Relaxed structures from a DFT study of CoSi2 (Fm-3m); fluorite-type structure, under a constant hydrostatic pressure of 8 GPa, in shear on (001) along [110]

They can include metastable forms, forms that only their symmetry keeps from distorting, and reference structures, such as a clean host or a free molecule. Many lattices were held, and may come from another functional.

The crystal (CoSi2), relaxed in r2SCAN with the lattice free, under a hydrostatic pressure of 8 GPa:
{"group": "Fm-3m", "cell": {"a": 5.247}, "sites": [["Co", "4a", 0, 0, 0], ["Si", "8c", 0.25, 0.25, 0.25]]}

The crystal (CoSi2), relaxed in r2SCAN with its shear strain held at 1.4% and its other strains free, under a hydrostatic pressure of 8 GPa:
{"group": "C2/m", "cell": {"a": 6.385, "b": 3.71, "c": 3.711, "beta": 124.73}, "sites": [["Co", "2a", 0, 0, 0], ["Si", "4i", 0.25, 0, 0.7469]]}

The crystal (CoSi2), relaxed in r2SCAN with its shear strain held at 3.5% and its other strains free, under a hydrostatic pressure of 8 GPa:
{"group": "C2/m", "cell": {"a": 6.321, "b": 3.71, "c": 3.715, "beta": 123.96}, "sites": [["Co", "2a", 0, 0, 0], ["Si", "4i", 0.2499, 0, 0.7424]]}

The crystal (CoSi2), relaxed in r2SCAN with its shear strain held at 7% and its other strains free, under a hydrostatic pressure of 8 GPa:
{"group": "C2/m", "cell": {"a": 6.214, "b": 3.71, "c": 3.728, "beta": 122.74}, "sites": [["Co", "2a", 0, 0, 0], ["Si", "4i", 0.2496, 0, 0.7344]]}

The crystal (CoSi2), relaxed in r2SCAN with its shear strain held at 10.5% and its other strains free, under a hydrostatic pressure of 8 GPa:
{"group": "C2/m", "cell": {"a": 6.104, "b": 3.711, "c": 3.753, "beta": 121.64}, "sites": [["Co", "2a", 0, 0, 0], ["Si", "4i", 0.2491, 0, 0.7258]]}

The crystal (CoSi2), relaxed in r2SCAN with its shear strain held at 14% and its other strains free, under a hydrostatic pressure of 8 GPa:
{"group": "C2/m", "cell": {"a": 5.999, "b": 3.705, "c": 3.792, "beta": 120.65}, "sites": [["Co", "2a", 0, 0, 0], ["Si", "4i", 0.2478, 0, 0.7165]]}

The crystal (CoSi2), relaxed in r2SCAN with its shear strain held at 17.5% and its other strains free, under a hydrostatic pressure of 8 GPa:
{"group": "C2/m", "cell": {"a": 5.91, "b": 3.687, "c": 3.844, "beta": 119.67}, "sites": [["Co", "2a", 0, 0, 0], ["Si", "4i", 0.2456, 0, 0.7073]]}

The crystal (CoSi2), relaxed in r2SCAN with its shear strain held at 21% and its other strains free, under a hydrostatic pressure of 8 GPa:
{"group": "C2/m", "cell": {"a": 5.821, "b": 3.69, "c": 3.856, "beta": 118.24}, "sites": [["Co", "2a", 0, 0, 0], ["Si", "4i", 0.2468, 0, 0.7039]]}

The crystal (CoSi2), relaxed in r2SCAN with its shear strain held at 15.75% and its other strains free, under a hydrostatic pressure of 8 GPa:
{"group": "C2/m", "cell": {"a": 5.955, "b": 3.694, "c": 3.823, "beta": 120.21}, "sites": [["Co", "2a", 0, 0, 0], ["Si", "4i", 0.2463, 0, 0.7112]]}

The crystal (CoSi2), relaxed in r2SCAN with its shear strain held at 16.63% and its other strains free, under a hydrostatic pressure of 8 GPa:
{"group": "C2/m", "cell": {"a": 5.933, "b": 3.689, "c": 3.837, "beta": 119.97}, "sites": [["Co", "2a", 0, 0, 0], ["Si", "4i", 0.2457, 0, 0.7088]]}

The crystal (CoSi2), relaxed in r2SCAN with its shear strain held at 24.5% and its other strains free, under a hydrostatic pressure of 8 GPa:
{"group": "C2/m", "cell": {"a": 5.743, "b": 3.69, "c": 3.868, "beta": 116.72}, "sites": [["Co", "2a", 0, 0, 0], ["Si", "4i", 0.2481, 0, 0.7009]]}

The crystal (CoSi2), relaxed in r2SCAN with its shear strain held at 28% and its other strains free, under a hydrostatic pressure of 8 GPa:
{"group": "C2/m", "cell": {"a": 5.681, "b": 3.687, "c": 3.879, "beta": 115.1}, "sites": [["Co", "2a", 0, 0, 0], ["Si", "4i", 0.2496, 0, 0.6986]]}

The crystal (CoSi2), relaxed in r2SCAN with its shear strain held at 31.5% and its other strains free, under a hydrostatic pressure of 8 GPa:
{"group": "C2/m", "cell": {"a": 5.634, "b": 3.681, "c": 3.892, "beta": 113.42}, "sites": [["Co", "2a", 0, 0, 0], ["Si", "4i", 0.2487, 0.5, 0.3034]]}

The crystal (CoSi2), relaxed in r2SCAN with its shear strain held at 35% and its other strains free, under a hydrostatic pressure of 8 GPa:
{"group": "C2/m", "cell": {"a": 5.602, "b": 3.672, "c": 3.906, "beta": 111.68}, "sites": [["Co", "2a", 0, 0, 0], ["Si", "4i", 0.2468, 0.5, 0.3048]]}

The crystal (CoSi2), relaxed in r2SCAN with its shear strain held at 42% and its other strains free, under a hydrostatic pressure of 8 GPa:
{"group": "C2/m", "cell": {"a": 5.507, "b": 3.671, "c": 3.952, "beta": 108.5}, "sites": [["Co", "2a", 0, 0, 0], ["Si", "4i", 0.2374, 0.5, 0.3053]]}

The crystal (CoSi2), relaxed in r2SCAN with its shear strain held at 38.5% and its other strains free, under a hydrostatic pressure of 8 GPa:
{"group": "C2/m", "cell": {"a": 5.561, "b": 3.672, "c": 3.925, "beta": 110.03}, "sites": [["Co", "2a", 0, 0, 0], ["Si", "4i", 0.2424, 0.5, 0.3051]]}

The crystal (CoSi2), relaxed in PBEsol with the lattice free, under a hydrostatic pressure of 8 GPa:
{"group": "Fm-3m", "cell": {"a": 5.248}, "sites": [["Co", "4a", 0, 0, 0], ["Si", "8c", 0.25, 0.25, 0.25]]}

The crystal (CoSi2), relaxed in PBEsol with its shear strain held at 1.4% and its other strains free, under a hydrostatic pressure of 8 GPa:
{"group": "C2/m", "cell": {"a": 6.385, "b": 3.711, "c": 3.712, "beta": 124.74}, "sites": [["Co", "2a", 0, 0, 0], ["Si", "4i", 0.25, 0, 0.747]]}

The crystal (CoSi2), relaxed in PBEsol with its shear strain held at 3.5% and its other strains free, under a hydrostatic pressure of 8 GPa:
{"group": "C2/m", "cell": {"a": 6.321, "b": 3.711, "c": 3.716, "beta": 123.97}, "sites": [["Co", "2a", 0, 0, 0], ["Si", "4i", 0.2499, 0, 0.7425]]}

The crystal (CoSi2), relaxed in PBEsol with its shear strain held at 7% and its other strains free, under a hydrostatic pressure of 8 GPa:
{"group": "C2/m", "cell": {"a": 6.213, "b": 3.712, "c": 3.729, "beta": 122.76}, "sites": [["Co", "2a", 0, 0, 0], ["Si", "4i", 0.2498, 0, 0.7349]]}

The crystal (CoSi2), relaxed in PBEsol with its shear strain held at 10.5% and its other strains free, under a hydrostatic pressure of 8 GPa:
{"group": "C2/m", "cell": {"a": 6.101, "b": 3.714, "c": 3.752, "beta": 121.65}, "sites": [["Co", "2a", 0, 0, 0], ["Si", "4i", 0.2496, 0, 0.7267]]}

The crystal (CoSi2), relaxed in PBEsol with its shear strain held at 14% and its other strains free, under a hydrostatic pressure of 8 GPa:
{"group": "C2/m", "cell": {"a": 5.992, "b": 3.709, "c": 3.792, "beta": 120.68}, "sites": [["Co", "2a", 0, 0, 0], ["Si", "4i", 0.2486, 0, 0.718]]}

The crystal (CoSi2), relaxed in PBEsol with its shear strain held at 17.5% and its other strains free, under a hydrostatic pressure of 8 GPa:
{"group": "C2/m", "cell": {"a": 5.899, "b": 3.695, "c": 3.839, "beta": 119.68}, "sites": [["Co", "2a", 0, 0, 0], ["Si", "4i", 0.2472, 0, 0.7098]]}

The crystal (CoSi2), relaxed in PBEsol with its shear strain held at 21% and its other strains free, under a hydrostatic pressure of 8 GPa:
{"group": "C2/m", "cell": {"a": 5.805, "b": 3.699, "c": 3.853, "beta": 118.29}, "sites": [["Co", "2a", 0, 0, 0], ["Si", "4i", 0.2488, 0, 0.7064]]}

The crystal (CoSi2), relaxed in PBEsol with its shear strain held at 24.5% and its other strains free, under a hydrostatic pressure of 8 GPa:
{"group": "C2/m", "cell": {"a": 5.721, "b": 3.701, "c": 3.864, "beta": 116.79}, "sites": [["Co", "2a", 0, 0, 0], ["Si", "4i", 0.2494, 0.5, 0.2963]]}

The crystal (CoSi2), relaxed in PBEsol with its shear strain held at 28% and its other strains free, under a hydrostatic pressure of 8 GPa:
{"group": "C2/m", "cell": {"a": 5.655, "b": 3.698, "c": 3.876, "beta": 115.18}, "sites": [["Co", "2a", 0, 0, 0], ["Si", "4i", 0.2473, 0.5, 0.2983]]}

The crystal (CoSi2), relaxed in PBEsol with its shear strain held at 31.5% and its other strains free, under a hydrostatic pressure of 8 GPa:
{"group": "C2/m", "cell": {"a": 5.597, "b": 3.697, "c": 3.889, "beta": 113.55}, "sites": [["Co", "2a", 0, 0, 0], ["Si", "4i", 0.2446, 0.5, 0.2999]]}

The crystal (CoSi2), relaxed in PBEsol with its shear strain held at 38.5% and its other strains free, under a hydrostatic pressure of 8 GPa:
{"group": "C2/m", "cell": {"a": 5.366, "b": 3.75, "c": 3.941, "beta": 110.97}, "sites": [["Co", "2a", 0, 0, 0], ["Si", "4i", 0.2337, 0.5, 0.3063]]}

The crystal (CoSi2), relaxed in PBEsol with its shear strain held at 36.75% and its other strains free, under a hydrostatic pressure of 8 GPa:
{"group": "C2/m", "cell": {"a": 5.461, "b": 3.721, "c": 3.922, "beta": 111.41}, "sites": [["Co", "2a", 0, 0, 0], ["Si", "4i", 0.2377, 0.5, 0.3037]]}

The crystal (CoSi2), relaxed in PBEsol with its shear strain held at 15.75% and its other strains free, under a hydrostatic pressure of 8 GPa:
{"group": "C2/m", "cell": {"a": 5.947, "b": 3.7, "c": 3.819, "beta": 120.22}, "sites": [["Co", "2a", 0, 0, 0], ["Si", "4i", 0.2475, 0, 0.7133]]}

The crystal (CoSi2), relaxed in PBEsol with its shear strain held at 16.63% and its other strains free, under a hydrostatic pressure of 8 GPa:
{"group": "C2/m", "cell": {"a": 5.922, "b": 3.697, "c": 3.832, "beta": 119.98}, "sites": [["Co", "2a", 0, 0, 0], ["Si", "4i", 0.2472, 0, 0.7113]]}

The crystal (CoSi2), relaxed in PBEsol with its shear strain held at 35% and its other strains free, under a hydrostatic pressure of 8 GPa:
{"group": "C2/m", "cell": {"a": 5.514, "b": 3.709, "c": 3.908, "beta": 112.06}, "sites": [["Co", "2a", 0, 0, 0], ["Si", "4i", 0.2404, 0.5, 0.3023]]}

The crystal (CoSi2), relaxed in RPBE with the lattice free, under a hydrostatic pressure of 8 GPa:
{"group": "Fm-3m", "cell": {"a": 5.31}, "sites": [["Co", "4a", 0, 0, 0], ["Si", "8c", 0.25, 0.25, 0.25]]}

The crystal (CoSi2), relaxed in RPBE with its shear strain held at 1.4% and its other strains free, under a hydrostatic pressure of 8 GPa:
{"group": "C2/m", "cell": {"a": 6.461, "b": 3.755, "c": 3.756, "beta": 124.73}, "sites": [["Co", "2a", 0, 0, 0], ["Si", "4i", 0.25, 0, 0.7469]]}

The crystal (CoSi2), relaxed in RPBE with its shear strain held at 3.5% and its other strains free, under a hydrostatic pressure of 8 GPa:
{"group": "C2/m", "cell": {"a": 6.396, "b": 3.755, "c": 3.761, "beta": 123.98}, "sites": [["Co", "2a", 0, 0, 0], ["Si", "4i", 0.2498, 0, 0.7421]]}

The crystal (CoSi2), relaxed in RPBE with its shear strain held at 7% and its other strains free, under a hydrostatic pressure of 8 GPa:
{"group": "C2/m", "cell": {"a": 6.287, "b": 3.755, "c": 3.776, "beta": 122.79}, "sites": [["Co", "2a", 0, 0, 0], ["Si", "4i", 0.2494, 0, 0.7338]]}

The crystal (CoSi2), relaxed in RPBE with its shear strain held at 10.5% and its other strains free, under a hydrostatic pressure of 8 GPa:
{"group": "C2/m", "cell": {"a": 6.174, "b": 3.755, "c": 3.805, "beta": 121.73}, "sites": [["Co", "2a", 0, 0, 0], ["Si", "4i", 0.2487, 0, 0.7246]]}

The crystal (CoSi2), relaxed in RPBE with its shear strain held at 14% and its other strains free, under a hydrostatic pressure of 8 GPa:
{"group": "C2/m", "cell": {"a": 6.073, "b": 3.742, "c": 3.855, "beta": 120.82}, "sites": [["Co", "2a", 0, 0, 0], ["Si", "4i", 0.2466, 0, 0.7144]]}

The crystal (CoSi2), relaxed in RPBE with its shear strain held at 17.5% and its other strains free, under a hydrostatic pressure of 8 GPa:
{"group": "C2/m", "cell": {"a": 5.981, "b": 3.731, "c": 3.894, "beta": 119.71}, "sites": [["Co", "2a", 0, 0, 0], ["Si", "4i", 0.2456, 0, 0.7069]]}

The crystal (CoSi2), relaxed in RPBE with its shear strain held at 21% and its other strains free, under a hydrostatic pressure of 8 GPa:
{"group": "C2/m", "cell": {"a": 5.887, "b": 3.735, "c": 3.907, "beta": 118.31}, "sites": [["Co", "2a", 0, 0, 0], ["Si", "4i", 0.2471, 0, 0.7037]]}

The crystal (CoSi2), relaxed in RPBE with its shear strain held at 24.5% and its other strains free, under a hydrostatic pressure of 8 GPa:
{"group": "C2/m", "cell": {"a": 5.807, "b": 3.734, "c": 3.921, "beta": 116.82}, "sites": [["Co", "2a", 0, 0, 0], ["Si", "4i", 0.2483, 0, 0.7003]]}

The crystal (CoSi2), relaxed in RPBE with its shear strain held at 28% and its other strains free, under a hydrostatic pressure of 8 GPa:
{"group": "C2/m", "cell": {"a": 5.743, "b": 3.732, "c": 3.933, "beta": 115.21}, "sites": [["Co", "2a", 0, 0, 0], ["Si", "4i", 0.2499, 0, 0.6979]]}

The crystal (CoSi2), relaxed in RPBE with its shear strain held at 31.5% and its other strains free, under a hydrostatic pressure of 8 GPa:
{"group": "C2/m", "cell": {"a": 5.694, "b": 3.725, "c": 3.947, "beta": 113.54}, "sites": [["Co", "2a", 0, 0, 0], ["Si", "4i", 0.2481, 0.5, 0.3039]]}

The crystal (CoSi2), relaxed in RPBE with its shear strain held at 15.75% and its other strains free, under a hydrostatic pressure of 8 GPa:
{"group": "C2/m", "cell": {"a": 6.028, "b": 3.733, "c": 3.882, "beta": 120.35}, "sites": [["Co", "2a", 0, 0, 0], ["Si", "4i", 0.2454, 0, 0.7096]]}

The crystal (CoSi2), relaxed in RPBE with its shear strain held at 14.87% and its other strains free, under a hydrostatic pressure of 8 GPa:
{"group": "C2/m", "cell": {"a": 6.052, "b": 3.735, "c": 3.872, "beta": 120.62}, "sites": [["Co", "2a", 0, 0, 0], ["Si", "4i", 0.2457, 0, 0.7115]]}

The crystal (CoSi2), relaxed in RPBE with its shear strain held at 38.5% and its other strains free, under a hydrostatic pressure of 8 GPa:
{"group": "C2/m", "cell": {"a": 5.527, "b": 3.751, "c": 3.995, "beta": 110.67}, "sites": [["Co", "2a", 0, 0, 0], ["Si", "4i", 0.2398, 0.5, 0.3084]]}

The crystal (CoSi2), relaxed in RPBE with its shear strain held at 35% and its other strains free, under a hydrostatic pressure of 8 GPa:
{"group": "C2/m", "cell": {"a": 5.619, "b": 3.735, "c": 3.968, "beta": 112.05}, "sites": [["Co", "2a", 0, 0, 0], ["Si", "4i", 0.2447, 0.5, 0.3063]]}
